Relaxed structures from a DFT study of C2 adsorbed on Ru(10-15)

They can include metastable forms and reference structures, such as a clean host or a free molecule. Learned potentials proposed many of the starting structures, and made any amorphous part.

A slab (C2Ru80), relaxed in rev-vdW-DF2 with the first 40 atoms held:
82
Lattice="12.5651 0 0 -1.1695 10.7792 0 0 0 20" pbc="T T F"
Ru 6.883 0.747 6
Ru 6.591 3.442 6
Ru 6.299 6.136 6
Ru 6.006 8.831 6
Ru 0.308 0.034 6.134
Ru 0.016 2.728 6.134
Ru -0.276 5.423 6.134
Ru -0.569 8.118 6.134
Ru 4.544 1.856 6.803
Ru 4.252 4.551 6.803
Ru 3.96 7.246 6.803
Ru 3.667 9.941 6.803
Ru 10.535 1.143 6.937
Ru 10.242 3.838 6.937
Ru 9.95 6.533 6.937
Ru 9.657 9.227 6.937
Ru 2.498 0.271 7.607
Ru 2.205 2.966 7.607
Ru 1.913 5.661 7.607
Ru 1.621 8.355 7.607
Ru 8.196 2.252 7.741
Ru 7.903 4.947 7.741
Ru 7.611 7.642 7.741
Ru 7.318 10.337 7.741
Ru 0.159 1.381 8.411
Ru -0.134 4.075 8.411
Ru -0.426 6.77 8.411
Ru -0.718 9.465 8.411
Ru 6.149 0.667 8.544
Ru 5.857 3.362 8.544
Ru 5.564 6.057 8.544
Ru 5.272 8.752 8.544
Ru 10.385 2.49 9.214
Ru 10.092 5.185 9.214
Ru 9.8 7.88 9.214
Ru 9.508 10.574 9.214
Ru 3.81 1.777 9.348
Ru 3.518 4.471 9.348
Ru 3.225 7.166 9.348
Ru 2.933 9.861 9.348
Ru 8.352 0.906 10.01
Ru 8.054 3.603 10.022
Ru 7.735 6.293 9.992
Ru 7.471 8.989 10.022
Ru 1.764 0.196 10.107
Ru 1.475 2.881 10.107
Ru 1.187 5.579 10.122
Ru 0.893 8.279 10.119
Ru 5.999 2.005 10.796
Ru 5.703 4.714 10.8
Ru 5.411 7.399 10.801
Ru 5.12 10.109 10.794
Ru 11.967 1.299 10.947
Ru 11.395 6.689 10.935
Ru 11.682 4.008 10.959
Ru 11.101 9.37 10.959
Ru 3.927 0.429 11.638
Ru 3.638 3.116 11.642
Ru 3.34 5.82 11.639
Ru 3.051 8.507 11.645
Ru 9.626 2.41 11.739
Ru 9.351 5.056 11.73
Ru 9.05 7.846 11.729
Ru 8.749 10.49 11.741
Ru 1.575 1.534 12.321
Ru 1.338 4.201 12.32
Ru 1.002 6.927 12.334
Ru 0.748 9.652 12.318
Ru 7.557 0.821 12.472
Ru 7.232 3.48 12.476
Ru 6.643 8.934 12.475
Ru 6.916 6.205 12.592
Ru 11.917 2.648 13.096
Ru 11.631 5.372 13.126
Ru 11.34 8.027 13.128
Ru 11.038 10.748 13.096
Ru 5.311 1.934 13.234
Ru 5.005 4.625 13.238
Ru 4.713 7.337 13.241
Ru 4.428 10.029 13.231
C 8.734 6.4 13.293
C 10.043 6.54 13.648

A slab (C2Ru80), relaxed in rev-vdW-DF2 with the first 40 atoms held:
82
Lattice="12.5651 0 0 -1.1695 10.7792 0 0 0 20" pbc="T T F"
Ru 6.883 0.747 6
Ru 6.591 3.442 6
Ru 6.299 6.136 6
Ru 6.006 8.831 6
Ru 0.308 0.034 6.134
Ru 0.016 2.728 6.134
Ru -0.276 5.423 6.134
Ru -0.569 8.118 6.134
Ru 4.544 1.856 6.803
Ru 4.252 4.551 6.803
Ru 3.96 7.246 6.803
Ru 3.667 9.941 6.803
Ru 10.535 1.143 6.937
Ru 10.242 3.838 6.937
Ru 9.95 6.533 6.937
Ru 9.657 9.227 6.937
Ru 2.498 0.271 7.607
Ru 2.205 2.966 7.607
Ru 1.913 5.661 7.607
Ru 1.621 8.355 7.607
Ru 8.196 2.252 7.741
Ru 7.903 4.947 7.741
Ru 7.611 7.642 7.741
Ru 7.318 10.337 7.741
Ru 0.159 1.381 8.411
Ru -0.134 4.075 8.411
Ru -0.426 6.77 8.411
Ru -0.718 9.465 8.411
Ru 6.149 0.667 8.544
Ru 5.857 3.362 8.544
Ru 5.564 6.057 8.544
Ru 5.272 8.752 8.544
Ru 10.385 2.49 9.214
Ru 10.092 5.185 9.214
Ru 9.8 7.88 9.214
Ru 9.508 10.574 9.214
Ru 3.81 1.777 9.348
Ru 3.518 4.471 9.348
Ru 3.225 7.166 9.348
Ru 2.933 9.861 9.348
Ru 8.352 0.905 9.997
Ru 8.051 3.598 10.007
Ru 7.765 6.301 9.996
Ru 7.458 8.988 10.018
Ru 1.769 0.19 10.129
Ru 1.477 2.886 10.118
Ru 1.183 5.583 10.129
Ru 0.865 8.274 10.107
Ru 6.004 2.008 10.798
Ru 5.71 4.717 10.798
Ru 5.409 7.393 10.814
Ru 5.114 10.11 10.816
Ru 11.964 1.3 10.933
Ru 11.674 3.993 10.931
Ru 11.385 6.688 10.931
Ru 11.097 9.385 10.927
Ru 3.921 0.444 11.636
Ru 3.636 3.121 11.648
Ru 3.339 5.795 11.635
Ru 3.079 8.514 11.592
Ru 9.625 2.408 11.744
Ru 9.324 5.095 11.745
Ru 8.735 10.493 11.744
Ru 9.011 7.797 11.765
Ru 1.568 1.533 12.332
Ru 1.277 4.229 12.334
Ru 0.951 6.854 12.416
Ru 0.648 9.678 12.417
Ru 7.619 0.858 12.461
Ru 7.257 3.516 12.473
Ru 7.041 6.186 12.462
Ru 6.67 8.903 12.487
Ru 11.887 2.656 13.078
Ru 11.572 5.337 13.08
Ru 11.154 8.03 13.081
Ru 10.985 10.742 13.078
Ru 5.336 1.91 13.226
Ru 5.032 4.669 13.226
Ru 4.731 7.278 13.286
Ru 4.426 10.075 13.287
C 1.876 8.381 13.38
C 3.205 8.526 13.751
